Relaxed structures from a DFT study of Si on C's site at the stacking fault (4,1) on (0001) in SiC (P63mc); 4H polytype

They can include metastable forms, forms that only their symmetry keeps from distorting, and reference structures, such as a clean host or a free molecule. Many lattices were held, and may come from another functional. Learned potentials proposed many of the starting structures, and made any amorphous part.

A periodic cell with the fault and a point defect at one site (107 C and 109 Si atoms), relaxed in r2SCAN:
216
Lattice="9.2277 -5.3276 0 0 10.6552 0 0 0 22.6585" pbc="T T T"
Si 7.65 -2.658 0.003
Si 0.001 0 0.013
Si 6.15 0.001 0.013
Si 9.203 0.031 0.003
Si 7.729 2.669 0.003
Si 3.076 5.326 0.013
Si 6.176 5.358 0.003
Si 1.523 7.954 0.003
Si 4.628 7.954 0.003
Si 3.076 -0.239 0.09
Si 1.331 2.783 0.09
Si 4.819 2.782 0.09
C 7.68 -2.661 1.903
C 0.006 0.004 1.91
C 6.145 0.004 1.91
C 9.22 0.007 1.903
C 7.699 2.667 1.903
C 3.076 5.32 1.91
C 6.159 5.334 1.903
C 1.536 7.982 1.903
C 4.616 7.982 1.903
C 3.076 -0.046 1.96
C 1.498 2.687 1.96
C 4.653 2.687 1.96
Si 6.152 -3.552 2.534
Si 7.686 -0.886 2.529
Si 3.076 1.776 2.508
Si 7.693 4.442 2.529
Si 0 7.103 2.534
Si 3.076 7.099 2.529
Si 9.209 -3.551 2.552
Si 4.622 -0.905 2.553
Si 6.17 1.777 2.553
Si 1.528 4.456 2.553
Si 4.624 4.455 2.553
Si 1.529 9.751 2.553
C 6.152 -3.552 4.42
C 9.219 -3.555 4.431
C 4.621 -0.894 4.431
C 7.691 -0.888 4.417
C 3.076 1.776 4.406
C 6.16 1.773 4.431
C 1.536 4.449 4.431
C 4.615 4.449 4.431
C 7.689 4.439 4.417
C 0 7.104 4.42
C 3.076 7.105 4.417
C 1.53 9.762 4.431
Si 1.537 0.888 5.046
Si 4.614 0.888 5.046
Si 3.076 3.553 5.045
Si 3.076 -1.777 5.051
Si 6.157 -1.778 5.054
Si 9.227 -1.775 5.051
Si 7.694 0.885 5.054
Si 9.222 3.55 5.054
Si 6.153 3.552 5.051
Si 1.539 6.221 5.054
Si 4.613 6.221 5.054
Si 7.685 6.212 5.054
C 3.076 -1.776 6.94
C 6.154 -1.777 6.943
C 1.539 0.889 6.937
C 4.613 0.889 6.937
C 7.692 0.886 6.943
C 0 3.552 6.94
C 3.076 3.551 6.937
C 6.152 3.552 6.94
C 9.225 3.551 6.943
C 1.538 6.219 6.942
C 4.613 6.219 6.942
C 7.687 6.214 6.943
Si 6.152 -3.552 7.564
Si 1.537 -0.887 7.56
Si 4.615 -0.887 7.56
Si 7.691 -0.888 7.564
Si 0 1.775 7.56
Si 3.076 1.776 7.56
Si 6.152 1.775 7.56
Si 1.538 4.44 7.56
Si 4.613 4.44 7.56
Si 7.688 4.439 7.564
Si 0 7.104 7.564
Si 3.076 7.105 7.564
C 6.152 -3.551 9.447
C 1.538 -0.887 9.444
C 4.614 -0.887 9.444
C 7.69 -0.888 9.447
C 0 1.776 9.444
C 3.076 1.776 9.444
C 6.152 1.776 9.445
C 1.538 4.44 9.444
C 4.613 4.44 9.444
C 7.689 4.44 9.447
C 0 7.104 9.447
C 3.076 7.104 9.447
Si 4.614 -2.663 10.069
Si 7.69 -2.664 10.069
Si 0 0 10.069
Si 3.076 0.001 10.068
Si 6.152 0 10.069
Si 1.538 2.664 10.068
Si 4.614 2.664 10.068
Si 7.689 2.664 10.069
Si 0.001 5.328 10.069
Si 3.076 5.328 10.069
Si 6.151 5.328 10.069
Si 1.537 7.992 10.069
C 4.614 -2.663 11.953
C 7.69 -2.665 11.953
C -0.001 0 11.954
C 3.076 0 11.953
C 6.152 0 11.954
C 1.538 2.664 11.953
C 4.614 2.664 11.954
C 7.69 2.663 11.953
C 0.001 5.328 11.953
C 3.076 5.328 11.954
C 6.151 5.328 11.953
C 1.537 7.992 11.953
Si 3.076 -1.777 12.574
Si 6.153 -1.776 12.576
Si 1.538 0.888 12.576
Si 4.614 0.888 12.576
Si 7.691 0.887 12.577
Si -0.001 3.552 12.574
Si 3.076 3.552 12.576
Si 6.153 3.552 12.574
Si 9.226 3.551 12.577
Si 1.538 6.217 12.576
Si 4.614 6.217 12.576
Si 7.688 6.215 12.576
C 6.154 -1.777 14.461
C 9.225 -1.775 14.457
C 1.536 0.887 14.462
C 4.615 0.887 14.462
C 7.692 0.887 14.461
C 3.076 3.553 14.462
C 6.154 3.553 14.457
C 9.225 3.55 14.461
C 1.538 6.218 14.461
C 4.614 6.218 14.461
C 7.687 6.214 14.461
C 3.076 8.877 14.457
Si 6.152 -3.552 15.093
Si 9.222 -3.549 15.084
Si 4.614 -0.894 15.084
Si 7.689 -0.888 15.092
Si 3.076 1.776 15.087
Si 6.157 1.779 15.084
Si 1.533 4.443 15.084
Si 4.619 4.443 15.084
Si 7.69 4.44 15.093
Si 0 7.103 15.093
Si 3.076 7.103 15.092
Si 1.538 9.761 15.084
C 6.152 -3.552 16.985
C 9.216 -3.547 16.969
C 4.615 -0.901 16.969
C 7.689 -0.888 16.985
C 3.076 1.775 16.98
C 6.163 1.781 16.969
C 1.528 4.447 16.969
C 4.624 4.447 16.969
C 7.69 4.44 16.985
C 0 7.103 16.985
C 3.076 7.102 16.985
C 1.536 9.754 16.969
Si 6.153 -1.778 17.615
Si 1.513 0.873 17.572
Si 4.638 0.873 17.572
Si 7.692 0.887 17.615
Si 9.226 3.549 17.615
Si -0.001 3.552 17.612
Si 3.076 3.58 17.572
Si 6.152 3.552 17.612
Si 1.537 6.218 17.615
Si 4.615 6.218 17.615
Si 7.687 6.215 17.615
Si 3.076 8.878 17.612
C 1.498 0.865 19.445
C 4.653 0.865 19.444
C 3.076 3.597 19.445
C 6.154 -1.779 19.509
C 9.227 -1.776 19.51
C 7.693 0.887 19.509
C 9.225 3.549 19.509
C 6.152 3.552 19.51
C 1.537 6.218 19.509
C 4.615 6.218 19.509
C 7.686 6.214 19.509
C 3.076 8.878 19.51
Si 3.076 1.776 19.863
Si 6.152 -3.552 20.136
Si 9.221 -3.551 20.134
Si 4.615 -0.894 20.134
Si 7.687 -0.887 20.14
Si 6.158 1.777 20.134
Si 1.533 4.444 20.134
Si 4.618 4.444 20.134
Si 7.692 4.441 20.14
Si 0 7.103 20.136
Si 3.076 7.1 20.14
Si 1.536 9.761 20.134
C 6.152 -3.552 22.023
C 9.155 -3.552 22.03
C 4.65 -0.952 22.03
C 7.683 -0.885 22.032
Si 3.075 1.775 22.009
C 6.224 1.776 22.03
C 7.696 4.443 22.032
C 1.501 4.502 22.03
C 4.651 4.502 22.03
C 0 7.103 22.023
C 3.076 7.096 22.032
C 1.502 9.703 22.03

A periodic cell with the fault and a point defect at one site (107 C and 109 Si atoms), relaxed in r2SCAN:
216
Lattice="9.2277 -5.3276 0 0 10.6552 0 0 0 22.6585" pbc="T T T"
Si 4.62 -2.667 -0.001
Si 4.608 2.661 -0.001
Si 0 5.334 -0.001
C 4.624 -2.669 1.896
C 7.661 -2.597 1.894
Si 0 0 1.897
C 3.148 -0.007 1.894
C 6.152 0 1.891
C 7.647 2.605 1.894
C 1.568 2.73 1.894
C 4.605 2.658 1.896
C 0 5.339 1.896
C 3.076 5.328 1.891
C 6.08 5.32 1.894
C 1.581 7.933 1.894
Si 6.158 -3.555 2.521
Si 4.653 -0.899 2.522
Si 7.68 -0.848 2.522
Si 6.123 1.747 2.522
Si 3.071 1.773 2.521
Si 4.575 4.428 2.522
Si 1.548 4.479 2.522
Si 0 7.11 2.521
Si 3.106 7.075 2.523
Si 1.747 -1.009 2.616
Si 0 2.017 2.616
Si 7.481 4.319 2.616
C 6.156 -3.554 4.411
C 4.623 -0.895 4.417
C 7.692 -0.876 4.417
C 3.072 1.774 4.411
C 6.141 1.772 4.417
C 4.605 4.432 4.417
C 1.537 4.451 4.417
C 0.001 7.108 4.411
C 3.087 7.099 4.417
C 1.578 -0.911 4.481
C 0 1.822 4.48
C 7.65 4.417 4.481
Si 6.161 -1.775 5.048
Si 4.61 0.88 5.048
Si 7.686 0.895 5.048
Si 3.068 3.552 5.048
Si 1.543 6.223 5.048
Si 4.618 6.208 5.048
Si 7.686 -4.437 5.054
Si 3.104 -1.792 5.086
Si 1.542 0.89 5.054
Si 6.124 3.535 5.086
Si 0 3.584 5.086
Si 0 8.874 5.054
C 7.69 -4.44 6.945
C 6.158 -1.776 6.942
C 1.539 0.888 6.945
C 4.611 0.883 6.942
C 7.688 0.893 6.942
C 3.071 3.551 6.942
C 1.541 6.22 6.942
C 4.618 6.211 6.942
C 0.001 8.879 6.945
C 3.092 -1.785 6.965
C 6.137 3.543 6.965
C 0 3.569 6.965
Si 6.154 -3.553 7.566
Si 1.542 -0.89 7.566
Si 4.621 -0.89 7.573
Si 7.689 -0.881 7.573
Si 0 1.78 7.566
Si 3.075 1.775 7.566
Si 6.147 1.771 7.573
Si 1.54 4.447 7.573
Si 4.607 4.437 7.573
Si 7.687 4.437 7.566
Si 0.001 7.105 7.566
Si 3.082 7.098 7.573
C 6.152 -3.552 9.451
C 1.539 -0.889 9.451
C 4.618 -0.887 9.456
C 7.688 -0.886 9.456
C 0.001 1.776 9.451
C 3.077 1.776 9.451
C 6.151 1.773 9.456
C 1.541 4.442 9.455
C 4.611 4.44 9.456
C 7.69 4.439 9.451
C 0.001 7.103 9.451
C 3.078 7.1 9.456
Si 4.615 -2.664 10.077
Si 7.69 -2.663 10.075
Si 0.001 0 10.074
Si 3.077 0 10.075
Si 6.153 0 10.082
Si 1.539 2.664 10.075
Si 4.614 2.663 10.077
Si 7.69 2.663 10.075
Si 0.001 5.328 10.077
Si 3.076 5.327 10.082
Si 6.152 5.327 10.075
Si 1.539 7.991 10.075
C 4.615 -2.664 11.961
C 7.69 -2.664 11.96
C 0.001 0 11.959
C 3.077 0 11.96
C 6.152 0 11.964
C 1.538 2.664 11.96
C 4.614 2.664 11.961
C 7.69 2.664 11.96
C 0.001 5.328 11.961
C 3.076 5.327 11.964
C 6.152 5.328 11.96
C 1.539 7.991 11.96
Si 7.691 -4.44 12.583
Si 3.077 -1.776 12.583
Si 6.153 -1.776 12.584
Si 1.539 0.888 12.583
Si 4.614 0.888 12.584
Si 7.691 0.888 12.584
Si 0.001 3.552 12.583
Si 3.076 3.551 12.584
Si 6.152 3.552 12.583
Si 1.538 6.216 12.584
Si 4.615 6.215 12.584
Si 0.001 8.879 12.583
C 7.69 -4.439 14.467
C 3.077 -1.776 14.468
C 6.153 -1.776 14.467
C 1.539 0.888 14.467
C 4.614 0.888 14.467
C 7.69 0.888 14.467
C 0 3.553 14.468
C 3.076 3.551 14.467
C 6.151 3.551 14.468
C 1.538 6.216 14.467
C 4.615 6.216 14.467
C 0 8.879 14.467
Si 6.152 -3.551 15.096
Si 1.539 -0.888 15.094
Si 4.616 -0.887 15.095
Si 7.689 -0.887 15.095
Si 0.001 1.776 15.094
Si 3.077 1.776 15.096
Si 6.152 1.774 15.095
Si 1.54 4.441 15.095
Si 4.613 4.44 15.095
Si 7.69 4.439 15.095
Si 0 7.103 15.096
Si 3.077 7.102 15.095
C 6.15 -3.551 16.985
C 1.541 -0.889 16.983
C 4.618 -0.887 16.983
C 7.688 -0.885 16.983
C 0 1.779 16.983
C 3.078 1.777 16.985
C 6.151 1.772 16.983
C 1.541 4.443 16.983
C 4.61 4.44 16.983
C 7.687 4.438 16.983
C 0 7.102 16.985
C 3.077 7.1 16.983
Si 7.688 -4.438 17.606
Si 3.084 -1.781 17.603
Si 6.154 -1.776 17.616
Si 1.54 0.889 17.606
Si 4.613 0.887 17.616
Si 7.689 0.89 17.616
Si 6.144 3.547 17.603
Si 0 3.561 17.603
Si 3.074 3.552 17.616
Si 1.539 6.217 17.616
Si 4.615 6.214 17.616
Si 0 8.877 17.606
C 7.688 -4.439 19.494
C 3.094 -1.786 19.484
C 6.157 -1.777 19.509
C 1.539 0.889 19.494
C 4.611 0.885 19.509
C 7.688 0.893 19.509
C 6.134 3.542 19.484
C 0 3.572 19.484
C 3.071 3.551 19.509
C 1.539 6.22 19.509
C 4.617 6.212 19.509
C 0 8.878 19.494
Si 6.156 -3.554 20.135
Si 1.561 -0.901 20.088
Si 4.618 -0.892 20.131
Si 7.692 -0.882 20.131
Si 0 1.802 20.088
Si 3.072 1.774 20.134
Si 6.146 1.775 20.131
Si 1.536 4.445 20.131
Si 4.61 4.435 20.131
Si 7.667 4.427 20.088
Si 0 7.108 20.134
Si 3.082 7.102 20.131
C 6.158 -3.555 22.029
C 1.576 -0.91 21.951
C 4.619 -0.894 22.019
C 7.692 -0.88 22.019
C 0 1.82 21.951
C 3.07 1.772 22.028
C 6.144 1.774 22.019
C 1.536 4.447 22.019
C 4.608 4.434 22.019
C 7.652 4.418 21.952
C 0 7.111 22.028
C 3.084 7.102 22.019
Si 0 0 22.393
Si 7.695 -2.654 22.65
Si 3.082 -0.009 22.65
Si 1.533 2.673 22.65
Si 7.679 2.664 22.65
Si 6.146 5.318 22.65
Si 1.549 7.991 22.65
Si 6.152 0 22.653
Si 3.076 5.328 22.653
